Relaxed structures: Pm-3m CoAl(110) on P-4m2 Ga2AsP(100) [zincblende (110)]

6 cells of CoAl(110) on 3 of Ga2AsP(100), with [1-1-2] along [011]; the film is strained by −1.3% and −1.8% in the plane and +0.7% along its normal. The learned potential PET-MAD placed the film on the substrate, for up to three pairs of terminations. DFT then relaxed up to 6 Å on each side of the interface, with the rest of the substrate held and the rest of the film rigid, and the same atoms of each slab alone.

The interface (36 Al, 18 As, 36 Co, 36 Ga and 18 P atoms), relaxed in r2SCAN+rVV10:
144
Lattice="3.9122 5.5611 0 -7.8245 5.5611 0 0 0 48" pbc="T T F"
As 0 0.17 7.059
As -3.912 5.731 7.059
As 0 5.731 7.059
Ga -5.869 4.547 7.795
Ga -1.956 4.547 7.795
Ga 1.956 4.547 7.795
Ga 0.007 1.435 9.181
Ga -3.906 6.996 9.181
Ga 0.007 6.996 9.181
P -1.951 2.784 9.328
P -5.863 8.345 9.328
P -1.951 8.345 9.328
As 0.004 0.038 11.221
As -3.908 5.599 11.221
As 0.004 5.599 11.221
Ga -1.952 4.15 11.278
Ga 1.96 4.15 11.278
Ga -1.952 9.711 11.278
Ga 0 1.439 13.206
P -1.956 2.781 13.206
P 1.956 2.781 13.206
Ga -3.912 7 13.206
Ga 0 7 13.206
P -1.956 8.342 13.206
As 0 0 15.162
Ga -1.956 4.122 15.162
Ga 1.956 4.122 15.162
As -3.912 5.561 15.162
As 0 5.561 15.162
Ga -1.956 9.683 15.162
Ga 0 1.439 17.118
P -1.956 2.781 17.118
P 1.956 2.781 17.118
Ga -3.912 7 17.118
Ga 0 7 17.118
P -1.956 8.342 17.118
As 0 0 19.074
Ga -1.956 4.122 19.074
Ga 1.956 4.122 19.074
As -3.912 5.561 19.074
As 0 5.561 19.074
Ga -1.956 9.683 19.074
Ga 0 1.439 21.03
P -1.956 2.781 21.03
P 1.956 2.781 21.03
Ga -3.912 7 21.03
Ga 0 7 21.03
P -1.956 8.342 21.03
As 0 0 22.986
Ga -1.956 4.122 22.986
Ga 1.956 4.122 22.986
As -3.912 5.561 22.986
As 0 5.561 22.986
Ga -1.956 9.683 22.986
Ga 0.003 1.486 24.899
Ga -3.935 7 24.936
Ga -0.001 6.999 24.947
P -1.97 8.31 24.915
P -1.958 2.792 24.968
P 1.953 2.821 24.953
As 0.014 0.033 26.816
As -3.907 5.473 26.827
Ga -1.997 9.676 26.819
Ga 1.944 4.212 26.895
Ga -1.944 4.068 26.997
As -0.051 5.623 26.957
Ga 0.277 1.467 28.711
P -5.686 8.483 28.82
Ga -4.035 6.669 28.874
Ga -0.26 7.031 28.928
P -2.256 8.607 28.937
P -1.773 2.73 28.999
Al -2.265 4.42 30.749
Al 0.309 5.222 30.846
Co 1.03 7.561 30.826
Co -2.886 10.337 30.771
Co -0.38 2.855 30.855
Al -4.778 3.505 30.892
Co 2.188 3.824 30.861
Al 2.921 6.065 30.856
Co -1.612 6.722 30.882
Al -6.14 7.056 30.943
Co -4.155 5.771 31.015
Al -3.634 8.088 31.001
Co 0.319 1.075 32.888
Al -1.631 2.488 32.86
Al 0.96 3.403 32.868
Co -3.55 3.898 32.908
Co -0.983 4.816 32.878
Al -5.535 5.26 32.883
Co 1.627 5.717 32.878
Al -2.91 6.218 32.924
Al -0.306 7.137 32.863
Co -2.257 8.526 32.9
Al -4.239 9.896 32.852
Co -4.902 7.589 32.959
Co -0.326 2.949 34.882
Co 2.28 3.881 34.89
Al -2.273 4.349 34.903
Al 0.328 5.271 34.891
Co -4.234 5.74 34.908
Al 2.931 6.192 34.896
Co -1.616 6.67 34.9
Al -6.198 7.123 34.912
Co 0.989 7.587 34.884
Al -3.576 8.06 34.91
Al -0.962 8.985 34.9
Co -2.932 10.372 34.884
Co 0.331 1.103 36.899
Al -1.626 2.493 36.911
Al 0.983 3.42 36.911
Co -3.581 3.884 36.899
Co -0.973 4.811 36.899
Al -5.538 5.274 36.911
Co 1.635 5.738 36.899
Al -2.93 6.201 36.911
Al -0.321 7.128 36.911
Co -4.885 7.591 36.899
Co -2.277 8.518 36.899
Al -4.234 9.908 36.911
Co -0.32 2.957 38.871
Co 2.288 3.884 38.871
Al -2.277 4.347 38.913
Al 0.331 5.274 38.913
Co -4.233 5.738 38.871
Al 2.939 6.201 38.913
Co -1.625 6.665 38.871
Al -6.189 7.128 38.913
Co 0.984 7.591 38.871
Al -3.581 8.055 38.913
Al -0.973 8.982 38.913
Co -2.929 10.372 38.871
Co 0.331 1.105 40.816
Co -3.581 3.886 40.816
Co -0.973 4.813 40.816
Co 1.636 5.74 40.816
Co -4.885 7.593 40.816
Co -2.277 8.52 40.816
Al -1.624 2.498 40.994
Al 0.984 3.425 40.994
Al -5.537 5.278 40.994
Al -2.928 6.205 40.994
Al -0.32 7.132 40.994
Al -4.232 9.913 40.994

The strained slab of Pm-3m CoAl(110) alone (36 Al and 36 Co atoms), relaxed in r2SCAN+rVV10:
72
Lattice="3.9122 5.5611 0 -7.8245 5.5611 0 0 0 24" pbc="T T F"
Al -2.282 4.362 6.85
Al 0.326 5.289 6.85
Al 2.934 6.216 6.85
Al -6.194 7.143 6.85
Al -3.586 8.069 6.85
Al -0.978 8.996 6.85
Co -0.326 2.972 7.057
Co 2.282 3.899 7.057
Co -4.238 5.752 7.057
Co -1.63 6.679 7.057
Co 0.978 7.606 7.057
Co -2.934 10.387 7.057
Co 0.326 1.118 8.998
Al -1.63 2.508 8.969
Al 0.978 3.435 8.969
Co -3.586 3.898 8.998
Co -0.978 4.825 8.998
Al -5.542 5.289 8.969
Co 1.63 5.752 8.998
Al -2.934 6.216 8.969
Al -0.326 7.143 8.969
Co -4.89 7.606 8.998
Co -2.282 8.533 8.998
Al -4.238 9.923 8.969
Co -0.326 2.971 10.995
Co 2.282 3.898 10.995
Al -2.282 4.362 10.98
Al 0.326 5.289 10.98
Co -4.238 5.752 10.995
Al 2.934 6.216 10.98
Co -1.63 6.679 10.995
Al -6.194 7.142 10.98
Co 0.978 7.606 10.995
Al -3.586 8.069 10.98
Al -0.978 8.996 10.98
Co -2.934 10.386 10.995
Co 0.326 1.118 12.991
Al -1.63 2.508 13.004
Al 0.978 3.434 13.004
Co -3.586 3.898 12.991
Co -0.978 4.825 12.991
Al -5.543 5.288 13.004
Co 1.63 5.752 12.991
Al -2.935 6.215 13.004
Al -0.326 7.142 13.004
Co -4.89 7.606 12.991
Co -2.282 8.533 12.991
Al -4.239 9.922 13.004
Co -0.325 2.972 14.963
Co 2.283 3.898 14.963
Al -2.282 4.362 15.006
Al 0.326 5.289 15.006
Co -4.238 5.752 14.963
Al 2.934 6.215 15.006
Co -1.63 6.679 14.963
Al -6.194 7.142 15.006
Co 0.979 7.606 14.963
Al -3.586 8.069 15.006
Al -0.978 8.996 15.006
Co -2.934 10.386 14.963
Co 0.326 1.12 16.909
Co -3.586 3.9 16.909
Co -0.978 4.827 16.909
Co 1.631 5.754 16.909
Co -4.89 7.608 16.909
Co -2.282 8.535 16.909
Al -1.629 2.512 17.087
Al 0.979 3.439 17.087
Al -5.542 5.293 17.087
Al -2.933 6.22 17.087
Al -0.325 7.146 17.087
Al -4.237 9.927 17.087

The interface (36 Al, 18 As, 36 Co, 36 Ga and 18 P atoms), relaxed in r2SCAN+rVV10:
144
Lattice="3.9122 5.5611 0 -7.8245 5.5611 0 0 0 48" pbc="T T F"
P -1.956 2.947 7.08
P 1.956 2.947 7.08
P -1.956 8.508 7.08
Ga -0.001 1.808 7.621
Ga -3.914 7.369 7.621
Ga -0.001 7.369 7.621
Ga -1.951 4.116 9.148
Ga 1.961 4.116 9.148
Ga -1.951 9.678 9.148
As -3.907 5.553 9.191
As 0.005 5.552 9.191
As -3.907 11.114 9.191
P -1.955 2.796 11.148
P 1.958 2.796 11.148
P -1.955 8.357 11.148
Ga 0.002 1.443 11.162
Ga -3.91 7.005 11.162
Ga 0.002 7.005 11.162
As 0 0 13.109
Ga -1.956 4.122 13.109
Ga 1.956 4.122 13.109
As -3.912 5.561 13.109
As 0 5.561 13.109
Ga -1.956 9.683 13.109
Ga 0 1.439 15.065
P -1.956 2.781 15.065
P 1.956 2.781 15.065
Ga -3.912 7 15.065
Ga 0 7 15.065
P -1.956 8.342 15.065
As 0 0 17.021
Ga -1.956 4.122 17.021
Ga 1.956 4.122 17.021
As -3.912 5.561 17.021
As 0 5.561 17.021
Ga -1.956 9.683 17.021
Ga 0 1.439 18.977
P -1.956 2.781 18.977
P 1.956 2.781 18.977
Ga -3.912 7 18.977
Ga 0 7 18.977
P -1.956 8.342 18.977
As 0 0 20.934
Ga -1.956 4.122 20.934
Ga 1.956 4.122 20.934
As -3.912 5.561 20.934
As 0 5.561 20.934
Ga -1.956 9.683 20.934
Ga 0 1.439 22.89
P -1.956 2.781 22.89
P 1.956 2.781 22.89
Ga -3.912 7 22.89
Ga 0 7 22.89
P -1.956 8.342 22.89
Ga 1.962 4.173 24.792
As -3.906 5.514 24.804
Ga -1.971 9.687 24.837
As -0.001 0.038 24.87
Ga -1.937 4.118 24.851
As 0.006 5.582 24.884
Ga -3.917 7.009 26.671
P -5.843 8.337 26.671
P -1.933 8.276 26.738
Ga -0.027 1.534 26.81
P -1.997 2.867 26.873
Ga 0.028 6.972 26.905
Ga 2.287 3.921 28.673
As -7.675 5.646 28.723
As 0.221 5.397 28.844
As -4.197 5.816 28.787
Ga -2.018 9.34 28.803
Ga -2.177 4.186 28.859
Al -0.306 7.143 30.742
Co -4.856 7.544 30.709
Al -1.649 2.401 30.823
Co -3.564 3.89 30.84
Co -0.939 4.741 30.836
Co 0.235 1.013 30.879
Al 0.951 3.262 30.853
Co 1.58 5.613 30.874
Al -2.827 6.242 30.869
Al -4.189 9.81 30.932
Al -5.593 5.269 30.956
Co -2.193 8.512 30.966
Al -2.267 4.312 32.839
Al 0.324 5.227 32.849
Al -6.193 7.077 32.829
Al -3.575 8.002 32.849
Co -0.331 2.896 32.87
Co 2.278 3.815 32.872
Co -4.217 5.708 32.865
Al 2.918 6.143 32.859
Co -1.598 6.636 32.886
Co 0.975 7.555 32.868
Al -0.951 8.955 32.889
Co -2.936 10.326 32.933
Co 0.328 1.058 34.872
Al -1.627 2.449 34.873
Al 0.977 3.369 34.877
Co -3.573 3.848 34.874
Co -0.969 4.765 34.867
Al -5.53 5.238 34.886
Co 1.632 5.687 34.868
Al -2.919 6.163 34.875
Al -0.316 7.087 34.882
Co -4.886 7.549 34.86
Co -2.275 8.479 34.883
Al -4.238 9.861 34.889
Co -0.319 2.915 36.878
Co 2.289 3.842 36.878
Al -2.276 4.305 36.89
Al 0.332 5.232 36.89
Co -4.232 5.696 36.878
Al 2.94 6.159 36.89
Co -1.623 6.623 36.878
Al -6.188 7.085 36.89
Co 0.985 7.55 36.878
Al -3.58 8.012 36.89
Al -0.972 8.939 36.89
Co -2.928 10.33 36.878
Co 0.333 1.062 38.85
Co -3.579 3.842 38.85
Co -0.971 4.769 38.85
Co 1.637 5.696 38.85
Co -4.883 7.55 38.85
Co -2.275 8.476 38.85
Al -1.623 2.452 38.892
Al 0.985 3.378 38.892
Al -5.536 5.232 38.892
Al -2.927 6.159 38.892
Al -0.319 7.086 38.892
Al -4.231 9.867 38.892
Co -0.319 2.917 40.795
Co 2.289 3.844 40.795
Co -4.231 5.698 40.795
Co -1.623 6.625 40.795
Co 0.985 7.551 40.795
Co -2.927 10.332 40.795
Al -2.275 4.309 40.973
Al 0.333 5.236 40.973
Al 2.941 6.163 40.973
Al -6.187 7.09 40.973
Al -3.579 8.017 40.973
Al -0.971 8.944 40.973
